Relaxed structures: amorphous SiO2/HfO2 with an oxide layer of 75% B and 25% Ac

Each slab has the added oxide between SiO2 below and HfO2 above. Learned potentials melted, quenched and relaxed it. DFT then relaxed only its middle, for up to 12 steps.

A slab (Ac2B6Hf24O108Si24), relaxed in r2SCAN:
164
Lattice="10.5 0 0 0 10.5 0 0 0 29" pbc="T T F"
O 7.549 8.555 5.203
O 10.416 8.448 5.339
O 9.002 6.321 5.384
O 5.518 10.246 5.547
O 6.22 2.295 5.734
Si 8.935 7.883 5.744
O 3.552 1.296 5.844
O 8.865 1.651 5.927
O 2.024 6.709 5.996
O 2.268 9.375 5.956
O 0.997 1.225 6.073
O 0.493 4.634 6.142
Si 5.123 1.172 6.224
O 8.237 4.099 6.194
Si 1.264 8.144 6.243
Si 6.49 9.203 6.281
Si 7.66 2.62 6.446
Si 9.44 5.14 6.412
Si 2.34 0.419 6.478
Si 10.136 1.412 6.897
Si 1.809 5.321 6.863
O 5.609 8.139 7.137
O 3.163 4.462 7.165
O 7.305 10.165 7.33
O 8.773 8.165 7.352
O 9.89 0.076 7.776
O 0.75 8.021 7.792
O 5.156 1.197 7.862
O 10.246 2.674 7.926
O 9.471 5.821 7.89
O 2.434 0.303 8.088
O 7.465 2.416 8.05
Si 8.641 9.618 8.054
O 1.423 5.681 8.416
O 5.323 3.706 8.562
Si 4.047 4.688 8.557
O 4.529 6.225 8.568
Si 0.167 6.698 8.588
Si 5.025 7.752 8.613
Si 6.013 2.256 8.759
O 3.753 8.69 9.029
Si 10.475 2.662 9.511
Si 2.958 10.063 9.457
O 6.253 7.796 9.627
O 8.427 9.381 9.629
O 3.239 4.578 9.924
O 1.542 2.585 9.957
O 10.253 6.991 10.112
O 9.714 1.436 10.247
O 6.367 1.771 10.249
O 9.875 4 10.191
O 3.904 0.585 10.319
Si 7.292 8.617 10.509
O 1.747 9.732 10.524
Si 2.413 3.625 10.882
O 6.45 9.738 11.277
O 8.018 7.559 11.473
Si 6.562 0.819 11.552
Si 9.514 6.974 11.566
O 3.528 2.847 11.726
Si 3.857 1.279 11.814
Si 10.262 4.203 11.765
O 1.371 4.426 11.838
Si 9.546 1.352 11.854
Si 1.538 10.063 12.125
O 8.013 1.044 12.219
O 9.436 5.488 12.23
O 0.074 0.248 12.428
O 5.311 1.146 12.522
O 2.659 0.607 12.615
O 9.887 2.812 12.55
O 10.319 7.897 12.57
O 1.833 8.829 13.116
B 0.954 7.808 13.351
O 1.161 6.857 14.249
O 4.525 6.175 14.725
O 6.294 8.804 14.825
O 7.478 1.737 15.006
O 7.46 4.998 15.397
B 4.02 5.093 15.412
Hf 6.224 6.91 15.381
O 1.799 1.963 15.461
O 4.835 4.005 15.557
B 8.643 5.69 15.687
Hf 6.86 10.431 15.733
Ac 9.956 1.775 15.841
O 9.883 5.169 15.832
O 8.382 7.064 15.756
O 2.772 5.164 16.01
O 8.814 10.08 16.044
Hf 6.555 3.178 16.092
Hf 1.116 6.234 16.117
O 5.321 1.202 16.305
O 0.175 8.187 16.484
B 2.151 2.409 16.647
O 2.42 8.06 16.992
B 1.266 8.851 16.994
O 8.385 2.973 17.23
O 5.953 6.919 17.249
B 4.408 1.291 17.318
O 3.381 2.225 17.29
Hf 8.724 8.437 17.333
O 1.181 2.989 17.494
O 1.153 10.09 17.551
O 6.97 9.646 17.662
O 6.071 3.219 18.041
O 0.928 6.288 18.235
O 4.569 0.672 18.507
O 8.334 6.649 18.456
Hf 2.992 7.35 18.826
Hf 7.805 3.039 19.121
O 4.257 5.798 19.076
O 9.748 8.674 19.06
O 9.747 1.442 19.174
Hf 6.172 6.625 19.223
O 4.604 8.407 19.199
Hf 0.581 3.072 19.417
Hf 5.937 9.989 19.409
Hf 0.452 10.302 19.447
Ac 4.142 3.423 19.473
O 9.516 4.383 19.522
Hf 9.986 6.402 19.526
O 6.972 1.302 19.923
O 6.867 4.781 19.942
O 1.76 1.388 19.96
O 1.875 4.517 19.998
O 7.01 8.322 20.015
O 1.77 8.427 19.959
O 0.422 3.062 21.579
O 5.67 3.059 21.589
O 0.422 6.555 21.579
O 5.671 6.556 21.589
O 0.425 10.055 21.579
O 5.675 10.056 21.587
O 2.949 3.051 21.781
O 8.196 3.055 21.784
O 2.949 6.551 21.783
O 8.198 6.554 21.785
O 2.952 10.051 21.778
O 8.199 10.054 21.78
Hf 1.839 1.3 22.063
Hf 7.087 1.303 22.073
Hf 1.836 4.801 22.066
Hf 7.084 4.805 22.074
Hf 1.839 8.3 22.064
Hf 7.088 8.304 22.072
Hf 4.42 3.05 23.173
Hf 9.674 3.054 23.167
Hf 4.421 6.55 23.173
Hf 9.675 6.552 23.168
Hf 4.422 10.05 23.171
Hf 9.676 10.052 23.165
O 0.469 1.306 23.533
O 5.717 1.304 23.544
O 0.468 4.806 23.54
O 5.715 4.805 23.547
O 0.469 8.302 23.535
O 5.717 8.303 23.544
O 3.275 1.299 23.594
O 8.53 1.303 23.594
O 3.274 4.798 23.596
O 8.527 4.804 23.597
O 3.275 8.302 23.595
O 8.529 8.305 23.595

A slab (Ac2B6Hf24O108Si24), relaxed in r2SCAN:
164
Lattice="10.5 0 0 0 10.5 0 0 0 29" pbc="T T F"
O 5.884 4.93 5.28
O 6.747 2.186 5.366
O 7.482 9.965 5.432
O 4.007 6.961 5.565
O 6.456 7.503 5.578
O 4.28 2.982 5.729
O 2.395 1.121 5.848
O 2.08 8.963 5.773
Si 5.82 3.424 5.936
O 1.711 3.65 5.932
O 1.597 6.34 5.902
Si 5.43 6.338 6.008
Si 7.099 0.85 6.233
Si 7.484 8.54 6.244
Si 2.645 7.499 6.254
O 8.898 7.745 6.291
Si 2.865 2.581 6.369
O 9.919 5.189 6.352
Si 1.023 4.974 6.543
Si 1.762 10.338 6.603
O 0.201 0.15 6.932
O 5.765 0.5 7.132
Si 9.241 6.435 7.181
O 8.332 1.097 7.253
O 6.34 3.605 7.477
O 5.428 6.012 7.623
O 7.07 8.876 7.792
O 7.943 5.783 7.872
O 2.886 7.628 7.859
O 3.097 2.569 7.968
O 2.472 10.2 8.047
Si 9.657 0.679 8.063
O 1.308 4.886 8.145
Si 6.574 5.019 8.26
O 10.321 6.966 8.302
Si 6.027 9.979 8.383
Si 3.154 8.936 8.781
O 10.076 2.051 8.857
O 4.735 9.194 8.911
Si 0.579 5.852 9.21
O 9.444 10.047 9.241
O 6.616 0.362 9.572
Si 3.105 2.565 9.551
O 6.506 4.868 9.846
O 9.863 5.136 9.993
O 3.699 1.183 10.181
O 1.655 2.851 10.182
O 3.969 3.789 10.202
O 2.52 8.755 10.236
O 1.675 6.228 10.337
Si 0.223 2.159 10.367
Si 9.627 10.092 10.903
O 0.329 0.71 11.036
Si 6.875 0.938 11.046
O 7.014 2.556 10.985
Si 6.797 4.125 11.244
O 8.252 0.277 11.537
O 9.97 3.07 11.479
Si 9.672 4.647 11.513
Si 3.042 8.691 11.747
Si 3.992 0.966 11.785
Si 3.96 3.9 11.822
O 4.542 8.032 11.763
O 10.034 8.858 11.803
O 8.114 4.805 11.912
Si 1.729 6.076 11.94
O 5.565 0.607 11.963
O 5.492 4.334 12.243
O 3.082 10.217 12.325
O 3.618 2.426 12.434
O 2.938 5.053 12.376
O 0.259 5.512 12.438
O 2.07 7.583 12.558
B 5.116 7.899 12.999
O 6.117 6.997 13.208
B 7.372 7.105 13.826
O 8.047 8.216 13.962
O 4.561 8.576 14.017
Ac 10.308 8.673 14.236
O 7.731 5.825 14.291
O 5.079 2.545 14.983
O 0.193 0.36 15.11
Ac 5.346 5.035 15.111
B 3.891 8.492 15.214
B 8.694 5.504 15.259
O 8.768 4.204 15.623
O 3.44 7.253 15.62
O 9.364 6.549 15.835
B 4.156 2.599 15.897
O 3.269 3.712 15.931
O 3.685 9.66 15.858
B 0.254 1.015 16.24
O 6.437 6.386 16.84
O 9.616 1.515 16.95
O 1.395 1.216 17.06
O 6.235 3.9 17.12
O 4.023 1.893 17.166
O 9.447 8.943 17.157
O 7.097 1.58 17.346
Hf 8.226 3.344 17.346
O 1.562 8.761 17.269
Hf 8.156 7.235 17.43
O 6.91 8.986 17.369
Hf 2.651 7.027 17.541
O 1.419 5.271 17.571
Hf 3.042 10.352 17.59
Hf 8.234 10.486 17.758
Hf 3.037 3.868 17.932
O 4.086 5.628 17.951
O 8.447 5.271 18.127
O 3.925 8.387 18.265
Hf 6.025 5.171 18.682
Hf 5.66 1.921 18.788
O 9.79 3.36 18.77
O 4.571 0.181 18.899
Hf 0.405 1.689 18.909
Hf 0.31 8.809 18.865
Hf 10.443 5.337 18.977
O 9.592 7.186 19.017
Hf 5.687 8.902 18.956
O 9.687 0.063 19.186
O 4.551 3.547 19.2
O 1.769 3.24 19.342
O 6.769 7.083 19.323
O 1.772 10.485 19.324
O 7.019 0.028 19.41
O 7.107 3.413 19.381
O 1.618 7.08 19.37
O 0.554 1.761 21.008
O 5.805 1.759 21.01
O 0.55 5.249 21.018
O 5.801 5.248 21.012
O 0.552 8.747 21.008
O 5.803 8.749 21.006
O 3.078 1.752 21.199
O 8.328 1.755 21.206
O 3.075 5.248 21.212
O 8.326 5.252 21.215
O 3.074 8.745 21.196
O 8.325 8.753 21.203
Hf 1.962 -0.001 21.485
Hf 7.213 0.003 21.493
Hf 1.958 3.499 21.498
Hf 7.21 3.503 21.5
Hf 1.958 6.996 21.497
Hf 7.21 7.001 21.495
Hf 4.544 1.748 22.589
Hf 9.798 1.753 22.593
Hf 4.546 5.247 22.595
Hf 9.794 5.251 22.601
Hf 4.543 8.746 22.585
Hf 9.794 8.752 22.59
O 0.586 0.003 22.952
O 5.834 0 22.957
O 8.647 0.002 23.021
O 0.586 3.498 22.972
O 3.395 3.494 23.024
O 5.834 3.501 22.969
O 8.646 3.501 23.029
O 0.585 7.003 22.969
O 3.396 7.001 23.021
O 5.834 7 22.961
O 8.645 7.007 23.023
O 3.395 10.496 23.01

A slab (Ac2B6Hf24O108Si24), relaxed in r2SCAN:
164
Lattice="10.5 0 0 0 10.5 0 0 0 29" pbc="T T F"
O 0.84 8.941 5.204
O 9.098 7.178 5.446
O 5.346 7.885 5.523
O 3.725 9.862 5.467
O 8.989 4.465 5.708
O 6.382 10.398 5.658
O 1.665 0.791 5.771
O 8.192 1.866 5.863
O 2.261 3.598 5.935
O 4.191 5.452 5.899
O 6.791 5.821 5.924
Si 2.143 9.735 5.908
Si 9.937 8.491 5.983
Si 5.168 9.394 6.091
O 8.937 9.77 6.072
Si 8.383 5.905 6.193
Si 5.375 6.476 6.321
Si 7.77 0.373 6.371
Si 1.586 2.216 6.533
Si 9.028 3.075 6.56
O 0.037 2.566 6.739
Si 2.922 4.879 6.727
O 1.899 6.135 6.966
O 2.336 8.826 7.269
O 10.449 7.977 7.437
Si 1.474 7.513 7.746
O 5.347 9.317 7.719
O 8.534 5.994 7.818
O 2.355 1.893 7.919
O 5.153 6.781 7.918
O 7.542 0.557 7.967
O 8.458 3.424 8.058
O 3.437 4.273 8.158
Si 5.214 8.133 8.834
Si 8.52 4.809 8.928
Si 2.932 2.97 8.973
O 1.766 7.321 9.335
O 6.677 7.964 9.463
Si 7.663 0.932 9.593
O 9.988 4.99 9.564
O 6.429 1.9 9.845
O 1.621 3.395 9.84
O 3.914 2.188 9.942
O 7.309 4.883 9.985
O 4.176 8.395 9.984
O 8.972 1.597 10.407
Si 0.59 4.373 10.561
O 7.467 10.141 10.604
Si 7.146 8.593 10.834
Si 5.217 2.137 10.903
Si 1.691 7.126 10.955
O 5.221 6.165 11.106
O 1.434 5.563 11.226
Si 6.299 4.956 11.253
O 8.378 7.703 11.254
O 5.39 3.657 11.429
Si 4.534 7.591 11.364
O 0.489 8.045 11.496
O 10.203 3.598 11.659
Si 9.363 2.244 11.871
O 3.025 7.459 11.896
O 5.846 8.482 11.945
O 5.188 1.101 12.108
Si 9.614 7.739 12.293
O 7.15 5.116 12.616
O 8.015 2.602 12.762
O 10.328 1.389 12.866
O 9.633 6.289 12.937
O 9.271 8.924 13.32
Si 7.708 3.99 13.65
B 10.11 5.317 13.772
Ac 6.165 10.336 13.809
O 0.887 5.174 14.075
B 0.175 1.486 14.188
O 9.129 4.446 14.31
O 1.585 9.161 14.573
O 4.112 9.236 14.655
O 1.147 2.223 14.835
O 6.617 3.714 14.81
B 2.82 9.608 14.898
O 10.063 0.643 15.1
Hf 10.085 9.021 15.135
O 10.137 7.195 15.72
O 7.903 9.318 15.693
O 7.299 6.377 15.799
O 2.821 0.172 15.872
Ac 1.968 4.472 15.918
O 5.551 0.913 15.951
O 4.2 5.662 16.247
Hf 6.169 4.942 16.392
O 7.759 1.71 16.498
B 6.355 1.847 16.514
Hf 1.061 0.972 16.58
B 7.498 9.032 16.929
Hf 8.933 6.352 17
O 0.146 9.66 17.161
Hf 4.285 9.996 17.188
O 5.818 2.868 17.287
O 0.152 5.184 17.392
B 8.533 1.983 17.58
O 2.012 2.463 17.585
O 3.976 8.068 17.567
O 9.91 1.906 17.709
O 7.692 4.815 17.74
Si 4.011 6.449 17.721
O 6.417 9.57 17.652
O 8.247 8.216 17.811
O 2.6 5.865 18.309
O 5.44 5.921 18.343
O 2.299 10.343 18.318
O 4.456 0.867 18.633
O 7.975 2.253 18.817
Hf 0.633 9.471 19.089
Hf 0.697 5.665 19.21
O 9.197 6.24 19.199
Hf 2.741 1.79 19.285
Hf 5.798 2.333 19.298
Hf 7.216 5.748 19.519
O 4.043 3.178 19.59
Hf 7.47 9.361 19.559
O 9.263 10.352 19.57
Hf 9.712 2.025 19.885
O 0.923 7.648 19.865
O 0.48 3.739 19.991
O 6.469 0.487 20.111
O 0.939 0.853 20.079
O 6.645 7.611 20.105
O 6.56 4.007 20.168
O 2.527 2.238 21.729
O 7.776 2.249 21.721
O 2.529 5.744 21.728
O 7.779 5.735 21.721
O 2.525 9.24 21.729
O 7.773 9.237 21.72
O 0.002 2.243 21.915
O 5.249 2.242 21.916
O 0.004 5.743 21.92
O 5.252 5.741 21.913
O -0.001 9.242 21.915
O 5.248 9.242 21.916
Hf 1.119 0.492 22.211
Hf 6.365 0.492 22.204
Hf 1.121 3.992 22.211
Hf 6.372 3.992 22.206
Hf 1.121 7.493 22.213
Hf 6.368 7.492 22.203
Hf 3.787 2.24 23.311
Hf 9.034 2.241 23.305
Hf 3.789 5.74 23.309
Hf 9.034 5.739 23.307
Hf 3.784 9.24 23.312
Hf 9.032 9.24 23.304
O 2.493 0.49 23.683
O 4.935 0.491 23.736
O 7.742 0.493 23.669
O 10.182 0.491 23.733
O 2.498 3.993 23.681
O 4.94 3.991 23.734
O 7.745 3.994 23.682
O 10.187 3.99 23.735
O 2.495 7.493 23.684
O 4.938 7.49 23.732
O 7.743 7.489 23.673
O 10.184 7.493 23.736

A slab (Ac2B6Hf24O108Si24), relaxed in r2SCAN:
164
Lattice="10.5 0 0 0 10.5 0 0 0 29" pbc="T T F"
O 9.739 0.756 5.233
O 1.187 9.284 5.363
O 8.251 6.157 5.645
O 9.006 8.667 5.561
O 8.738 3.546 5.66
Si 10.173 9.781 5.819
O 2.245 6.961 6.02
O 3.973 8.956 5.962
O 6.047 0.08 6.078
Si 9.345 2.083 6.144
O 5.645 2.652 6.17
O 3.972 4.904 6.169
O 6.487 8.022 6.231
Si 2.411 8.58 6.235
Si 8.047 7.609 6.358
Si 8.325 4.835 6.582
Si 5.438 9.182 6.638
O 3.032 2.526 6.688
O 0.265 2.458 6.81
Si 4.377 3.445 6.801
Si 6.451 1.424 6.882
Si 2.793 5.747 6.948
O 8.058 1.578 7.004
Si 1.647 2.975 7.442
O 1.712 4.614 7.42
O 6.914 4.845 7.428
O 10.213 9.863 7.44
O 9.506 5.06 7.694
O 2.159 9.079 7.771
O 8.411 7.379 7.967
O 3.34 6.514 8.261
O 5.422 9.258 8.281
O 5.941 1.275 8.415
O 4.755 3.789 8.362
O 0.404 7.352 8.364
Si 0.667 8.96 8.384
Si 9.608 6.411 8.592
Si 6.05 4.673 8.809
O 1.731 2.239 8.871
Si 5.822 10.431 9.319
O 5.672 6.088 9.436
O 6.851 3.63 9.738
Si 4.167 6.673 9.683
O 0.526 9.492 9.911
O 9.16 5.813 10.032
O 7.208 9.802 9.994
O 4.713 0.429 10.392
Si 1.33 2.691 10.396
O 4.493 8.111 10.424
O 0.045 3.685 10.492
O 3.375 5.706 10.7
O 0.804 1.353 11.104
O 2.615 3.325 11.123
Si 9.383 4.608 11.123
Si 0.226 10.382 11.238
Si 6.616 3.271 11.305
Si 8.011 9.171 11.274
O 9.028 7.885 11.609
O 9.117 10.351 11.575
O 5.251 4.095 11.69
Si 3.641 4.457 11.7
O 6.359 1.733 11.803
O 8.096 3.824 11.784
Si 5.107 8.417 11.937
Si 4.887 0.886 11.969
O 6.768 8.602 12.17
O 9.926 5.433 12.408
O 1.018 9.867 12.566
O 4.71 9.86 12.595
Si 9.771 6.983 12.747
O 4.602 7.126 12.7
O 3.994 1.791 12.897
O 0.815 7.53 12.91
O 3.277 4.816 13.245
B 0.847 8.819 13.382
O 9.162 7.133 14.267
Hf 3.833 6.476 14.403
O 0.534 8.979 14.708
O 5.209 7.987 14.945
Ac 3.497 2.885 14.973
O 1.078 3.403 15.015
B 0.263 10.257 15.342
Ac 7.416 8.692 15.429
B 4.4 9 15.354
O 3.091 8.568 15.47
O 9.429 10.496 15.485
O 4.868 5.364 15.564
O 2.05 6.514 15.562
O 4.953 10.196 15.616
O 1.292 0.485 15.763
B 0.32 4.012 15.79
Hf 0.046 6.972 15.869
O 5.645 2.261 16.148
O 7.957 2.577 16.135
B 6.724 3.053 16.415
O 10.236 5.012 16.376
B 2.519 7.608 16.47
Hf 8.904 1.175 17.178
O 9.366 7.735 17.228
O 1.335 8.046 17.184
O 3.289 1.883 17.3
O 0.037 2.4 17.334
O 6.609 4.17 17.269
O 6.646 7.368 17.306
O 3.542 7.231 17.406
Hf 5.104 0.655 17.483
O 7.08 10.247 17.455
O 3.546 4.491 17.567
Hf 5.104 5.753 17.643
Hf 1.737 0.608 17.791
O 3.451 9.984 17.773
O 10.311 10.37 18.014
Hf 10.377 8.625 18.83
O 5.348 2.051 18.931
Hf 6.797 8.519 18.933
O 8.42 1.919 18.962
Hf 3.435 3.192 18.975
Hf 0.022 3.339 19.118
Hf 7 3.329 19.149
Hf 3.6 8.467 19.071
O 1.67 1.933 19.306
O 5.173 7.196 19.302
O 5.24 9.757 19.408
O 8.751 4.446 19.532
O 1.6 4.476 19.512
O 5.249 4.542 19.517
O 1.705 9.42 19.504
O 8.615 9.161 19.559
O 3.439 3.229 21.179
O 6.927 3.226 21.182
O 10.414 3.228 21.177
O 3.449 8.48 21.172
O 6.939 8.477 21.177
O 10.429 8.479 21.175
O 3.434 0.508 21.366
O 6.933 0.508 21.374
O 10.43 0.506 21.368
O 3.437 5.755 21.375
O 6.933 5.757 21.381
O 10.431 5.754 21.375
Hf 1.682 4.648 21.659
Hf 5.185 4.642 21.668
Hf 8.679 4.642 21.665
Hf 1.683 9.897 21.652
Hf 5.185 9.893 21.656
Hf 8.681 9.892 21.658
Hf 3.431 1.978 22.76
Hf 6.929 1.979 22.767
Hf 10.426 1.979 22.759
Hf 3.44 7.233 22.76
Hf 6.937 7.233 22.767
Hf 10.435 7.231 22.761
O 1.673 3.278 23.127
O 5.179 3.276 23.145
O 8.672 3.276 23.143
O 1.69 8.531 23.124
O 5.19 8.53 23.135
O 8.686 8.528 23.137
O 1.68 0.838 23.177
O 5.176 0.833 23.183
O 8.682 0.833 23.185
O 1.686 6.091 23.183
O 5.184 6.088 23.192
O 8.688 6.086 23.189

A slab (Ac2B6Hf24O108Si24), relaxed in r2SCAN:
164
Lattice="10.5 0 0 0 10.5 0 0 0 29" pbc="T T F"
O 8.508 2.124 5.349
O 0.157 7.94 5.317
O 2.84 7.321 5.399
O 8 7.351 5.36
O 0.565 1.267 5.504
O 2.162 9.77 5.513
O 5.884 2.443 5.589
O 5.411 6.386 5.564
O 3.276 1.653 5.72
O 7.429 4.682 5.717
O 9.048 9.944 5.715
Si 1.643 8.293 5.896
Si 9.534 1 5.982
Si 7.337 3.072 6.023
Si 6.974 6.236 6.036
Si 9.2 8.319 5.966
Si 1.981 0.748 6.129
Si 3.934 6.487 6.258
Si 4.66 1.943 6.538
O 3.195 5.057 6.484
O 4.979 0.571 7.354
O 1.437 8.235 7.493
O 9.583 1.3 7.586
O 7.467 2.858 7.631
O 4.41 3.12 7.628
O 7.012 6.582 7.637
O 9.196 7.953 7.569
O 4.149 7.168 7.7
O 1.915 0.639 7.774
Si 3.121 4.091 7.771
O 1.792 3.168 7.904
O 7.395 0.229 8.201
Si 8.22 1.629 8.389
Si 5.835 0.018 8.607
Si 8.152 7.243 8.597
O 5.54 8.966 8.709
Si 1.863 1.843 8.866
Si 4.386 7.92 9.111
Si 1.424 8.271 9.093
O 3.315 4.761 9.288
O 0.317 9.377 9.524
O 8.362 5.928 9.554
O 2.968 8.587 9.556
O 8.247 8.439 9.738
O 3.129 2.196 9.829
O 0.956 6.891 9.842
O 8.32 2.109 9.899
O 5.576 0.71 10.041
O 0.683 1.622 9.958
O 5.057 7.189 10.411
Si 2.986 3.716 10.49
Si 9.544 9.097 10.508
O 1.42 3.856 10.986
Si 8.247 5.713 11.164
O 9.049 10.443 11.192
Si 8.54 1.45 11.351
Si 0.757 2.403 11.401
Si 0.484 6.792 11.434
Si 5.79 0.411 11.621
O 9.793 5.704 11.674
O 10.158 8.189 11.697
O 3.867 3.545 11.848
O 7.367 7.001 11.845
Si 5.844 7.666 11.778
O 7.485 4.496 11.876
O 5.926 9.305 11.864
O 9.758 2.321 12.011
O 7.104 1.276 12.122
O 4.482 0.965 12.397
O 1.892 1.787 12.421
O 1.728 6.612 12.402
Si 3.457 2.179 12.706
O 5.147 7.016 13.088
Ac 6.76 5.302 13.921
O 3.584 2.534 14.267
O 9.563 4.325 14.297
Ac 2.85 6.671 14.381
O 10.135 2.028 14.65
O 4.501 4.658 14.81
B 9.393 3.13 14.946
B 9.977 5.452 15.045
B 4.337 3.331 15.08
O 0.938 0.148 15.156
O 0.723 5.807 15.177
B 0.649 1.48 15.359
O 8.826 6.123 15.597
O 8.428 3.059 15.908
O 5.405 8.407 15.903
O 1.598 8.476 15.899
O 7.833 8.87 15.979
O 4.98 2.715 16.124
B 0.987 9.671 16.074
O 1.338 2.194 16.288
B 6.52 9.06 16.3
Hf 8.54 7.386 17.085
O 0.417 9.819 17.39
O 3.294 6.777 17.547
O 6.306 9.744 17.543
O 6.661 6.959 17.674
O 6.747 4.369 17.771
O 10.301 4.376 17.79
O 10.402 7.155 17.786
O 3.309 9.395 17.84
Hf 8.511 3.236 17.889
Hf 4.901 8.053 17.933
Hf 5.223 3.002 18.027
O 3.241 3.845 17.956
Hf 1.682 8.04 17.966
Hf 1.336 2.995 18.066
O 7.091 1.883 18.4
O 9.908 1.872 18.453
O 4.782 1.347 19.106
Hf 10.406 0.133 19.204
O 1.745 1.354 19.186
O 8.52 6.706 19.245
Hf 6.661 0.166 19.262
Hf 3.286 5.434 19.281
Hf 6.76 5.66 19.33
Hf 10.306 5.681 19.337
Hf 3.28 0.11 19.379
O 1.641 6.649 19.52
O 4.949 6.668 19.503
O 8.541 9.855 19.588
O 1.472 4.172 19.822
O 5.064 4.163 19.788
O 8.518 4.212 19.778
O 1.49 9.327 19.76
O 5.073 9.343 19.782
O 3.283 0.085 21.433
O 6.781 0.092 21.43
O 10.278 0.088 21.43
O 3.282 5.337 21.434
O 6.779 5.343 21.432
O 10.281 5.337 21.429
O 3.28 2.808 21.626
O 6.78 2.815 21.624
O 10.281 2.811 21.626
O 3.28 8.058 21.627
O 6.78 8.065 21.631
O 10.281 8.06 21.621
Hf 1.531 3.925 21.916
Hf 5.029 3.928 21.915
Hf 8.531 3.929 21.913
Hf 1.531 9.174 21.913
Hf 5.029 9.177 21.917
Hf 8.531 9.179 21.913
Hf 3.28 1.338 23.017
Hf 6.78 1.342 23.014
Hf 10.279 1.339 23.015
Hf 3.28 6.588 23.019
Hf 6.78 6.592 23.018
Hf 10.28 6.591 23.013
O 1.529 0.044 23.384
O 5.031 0.046 23.391
O 8.53 0.047 23.389
O 1.53 2.486 23.445
O 5.029 2.488 23.442
O 8.529 2.489 23.439
O 1.53 5.295 23.387
O 5.031 5.296 23.39
O 8.531 5.297 23.387
O 1.527 7.737 23.442
O 5.028 7.737 23.445
O 8.533 7.739 23.441

A slab (Ac2B6Hf24O108Si24), relaxed in r2SCAN:
164
Lattice="10.5 0 0 0 10.5 0 0 0 29" pbc="T T F"
O 2.934 7.616 5.082
O 2.021 5.082 5.235
O 2.283 10.496 5.45
O 10.009 3.853 5.601
O 4.697 5.555 5.64
Si 3.159 6.142 5.766
O 1.854 2.555 5.855
O 7.084 4.106 5.856
Si 1.091 3.98 6.034
Si 2.674 8.983 5.964
O 6.705 0.15 6.214
Si 2.622 1.268 6.434
O 4.266 1.364 6.422
Si 8.585 3.684 6.447
O 9.384 10.019 6.411
Si 6.032 5.204 6.53
O 4.204 9.258 6.541
Si 5.177 0.056 6.821
O 8.49 2.088 6.791
O 6.965 6.523 6.783
O 1.292 8.655 6.795
Si 8.154 0.487 6.942
O 9.471 7.399 7.014
Si 10.236 8.835 7.207
O 2.877 6.383 7.353
O 1.141 4.42 7.6
O 8.774 4.814 7.628
Si 8.352 6.4 7.646
O 2.164 1.002 7.994
O 5.543 4.683 8.004
Si 2.068 5.465 8.416
O 5.476 10.496 8.384
O 8.065 0.122 8.52
O 10.206 9.215 8.787
O 3.244 4.492 9.139
O 8.153 7.033 9.147
Si 4.85 4.046 9.331
O 5.524 2.501 9.414
O 1.077 6.232 9.42
O 2.744 9.245 9.44
Si 2.438 0.336 9.461
Si 9.267 10.363 9.517
Si 5.248 0.889 9.736
O 9.646 1.397 9.892
O 3.69 1.103 10.085
Si 8.419 7.858 10.512
O 1.278 0.487 10.57
O 8.736 9.467 10.733
O 5.27 4.668 10.793
O 4.589 7.988 10.86
Si 3.104 8.663 10.942
O 5.894 10.376 10.905
Si 0.759 6.663 10.952
Si 0.235 1.593 11.083
O 0.934 3.021 11.217
O 9.748 7.227 11.213
O 1.928 7.65 11.385
O 7.077 7.835 11.392
Si 5.782 8.839 11.581
O 0.755 5.443 11.975
O 3.249 9.789 12.037
O 3.095 4.234 12.091
Si 1.533 4.085 12.27
Si 4.693 4.267 12.268
O 9.988 1.229 12.45
O 7.38 2.018 12.602
O 5.149 2.779 12.687
B 6.153 2.018 13.233
O 5.657 8.881 13.212
Si 8.745 1.635 13.415
O 5.025 5.302 13.469
O 1.148 3.811 13.834
O 2.105 1.647 14.091
Ac 9.236 8.38 14.098
O 6.92 6.893 14.201
O 1.116 8.933 14.179
Ac 3.438 10.266 14.228
O 8.484 0.286 14.267
O 9.101 2.969 14.261
O 5.886 1.284 14.351
B 6.179 8.197 14.432
B 1.299 2.565 14.53
Si 5.62 6.054 14.78
O 1.042 6.693 14.963
B 1.573 7.977 15.025
O 4.979 7.574 15.199
O 6.963 9.032 15.206
B 9.513 2.905 15.635
O 0.568 2.623 15.701
Hf 1.006 4.931 15.833
Hf 7.049 0.415 15.871
O 2.587 8.334 15.886
O 2.884 4.487 15.986
O 5.589 5.157 16.111
O 8.809 1.817 16.255
O 9.608 8.064 16.334
O 9.509 4.225 16.35
O 5.034 10.235 16.607
O 6.071 1.951 17.211
Hf 4.153 8.317 17.195
Hf 4.139 4.682 17.461
O 8.131 10.161 17.479
O 0.898 5.377 17.797
O 3.328 6.488 17.823
O 3.273 2.794 17.95
B 6.649 2.924 18.004
Hf 4.329 1.071 18.097
Hf 9.319 1.231 18.138
Hf 9.351 8.551 18.122
O 3.11 9.917 18.103
O 7.972 2.965 18.248
O 5.734 7.669 18.232
O 0.205 10.268 18.355
Hf 9.489 4.618 18.451
O 8.558 6.489 18.499
O 0.115 2.736 18.651
O 5.815 3.765 18.728
O 0.627 7.955 19.183
Hf 1.918 6.415 19.418
Hf 1.859 3.175 19.492
Hf 6.885 6.958 19.625
Hf 1.755 9.66 19.562
O 3.207 4.742 19.709
O 5.308 0.911 19.802
O 7.891 8.751 19.788
O 2.568 1.292 19.909
O 3.223 8.089 19.909
O 8.665 0.763 19.952
O 0.442 4.873 20.116
O 8.372 4.299 20.175
O 5.734 5.476 20.825
Hf 6.766 10.257 20.798
Hf 6.639 3.502 20.879
O 8.14 6.614 21.288
O 6.075 8.088 21.437
O 2.547 9.896 21.436
O 2.183 3.252 21.561
O 2.401 6.512 21.575
O 0.058 9.871 21.559
Hf 3.759 1.26 21.698
O 7.304 1.799 21.656
Hf 9.365 1.117 21.85
Hf 9.398 4.94 21.815
O 10.444 6.73 21.813
O 4.807 3.078 21.85
Hf 3.701 4.873 21.875
Hf 3.99 8.297 21.884
O 10.053 3.036 22.054
O 4.986 10.221 22.122
Hf 9.06 8.24 22.22
O 8.057 10.033 22.218
O 7.489 4.453 22.595
Hf 6.615 6.317 22.674
O 4.62 6.463 22.936
Hf 1.366 9.97 23.148
Hf 1.19 3.085 23.255
Hf 1.304 6.623 23.274
O 2.578 1.302 23.36
O 0.074 1.12 23.542
O 2.659 8.348 23.514
O 2.571 4.727 23.583
O 0.094 4.911 23.595
O 7.891 7.443 23.625
O 0.132 8.38 23.699
